Relaxed crystal structures

ZrTe5 (Cmcm), relaxed in r2SCAN+rVV10:
{"group": "Cmcm", "cell": {"a": 4.022, "b": 14.791, "c": 13.675}, "sites": [["Zr", "4c", 0, 0.182, 0.25], ["Te", "4c", 0, 0.8324, 0.25], ["Te", "8f", 0, 0.2888, 0.0656], ["Te", "8f", 0, 0.4319, 0.6493]]}

Y3N2 (R-3m), relaxed in r2SCAN+D4:
{"group": "R-3m", "cell": {"a": 3.485, "c": 26.175}, "sites": [["Y", "3a", 0, 0, 0], ["Y", "6c", 0, 0, 0.2294], ["N", "6c", 0, 0, 0.3887]]}
